Relaxed crystal structures

Ta3Mo5 (Immm), relaxed in r2SCAN:
{"group": "Immm", "cell": {"a": 3.202, "b": 4.529, "c": 18.145}, "sites": [["Ta", "2a", 0, 0, 0], ["Ta", "4j", 0.5, 0, 0.3753], ["Mo", "2c", 0.5, 0.5, 0], ["Mo", "4i", 0, 0, 0.2474], ["Mo", "4j", 0.5, 0, 0.1286]]}

Ta3Mo5 (P4/mmm), relaxed in r2SCAN:
{"group": "P4/mmm", "cell": {"a": 3.197, "c": 12.868}, "sites": [["Ta", "1a", 0, 0, 0], ["Mo", "2h", 0.5, 0.5, 0.128], ["Mo", "2g", 0, 0, 0.2455], ["Ta", "2h", 0.5, 0.5, 0.3758], ["Mo", "1b", 0, 0, 0.5]]}

VIr5 (P4/mmm), relaxed in r2SCAN:
{"group": "P4/mmm", "cell": {"a": 3.825, "c": 11.489}, "sites": [["V", "2g", 0, 0, 0.1662], ["Ir", "2h", 0.5, 0.5, 0.1655], ["Ir", "2f", 0, 0.5, 0], ["Ir", "4i", 0, 0.5, 0.3298], ["Ir", "1b", 0, 0, 0.5], ["Ir", "1d", 0.5, 0.5, 0.5]]}
